Relaxed crystal structures

Ca2VWO6 (P21/c), relaxed in r2SCAN:
{"group": "P2_1/c", "cell": {"a": 5.398, "b": 5.54, "c": 9.404, "beta": 124.92}, "sites": [["Ca", "4e", 0.2393, 0.0492, 0.7486], ["V", "2a", 0, 0, 0], ["W", "2d", 0.5, 0, 0.5], ["O", "4e", 0.1693, 0.1974, 0.4597], ["O", "4e", 0.2613, 0.7129, 0.4563], ["O", "4e", 0.3367, 0.0232, 0.2558]]}

VW2O6 (P42/mnm), relaxed in r2SCAN:
{"group": "P4_2/mnm", "cell": {"a": 4.766, "c": 8.539}, "sites": [["W", "4e", 0, 0, 0.3485], ["V", "2a", 0, 0, 0], ["O", "4f", 0.28, 0.28, 0], ["O", "8j", 0.2878, 0.2878, 0.3275]]}

VWSe2S2 (P-6m2), relaxed in r2SCAN:
{"group": "P-6m2", "cell": {"a": 3.251, "c": 13.251}, "sites": [["V", "1a", 0, 0, 0], ["W", "1d", "1/3", "2/3", 0.5], ["Se", "2h", "1/3", "2/3", 0.1212], ["S", "2g", 0, 0, 0.384]]}

VWSe4 (P-6m2), relaxed in r2SCAN:
{"group": "P-6m2", "cell": {"a": 3.33, "c": 13.536}, "sites": [["V", "1a", 0, 0, 0], ["W", "1d", "1/3", "2/3", 0.5], ["Se", "2g", 0, 0, 0.3776], ["Se", "2h", "1/3", "2/3", 0.1171]]}
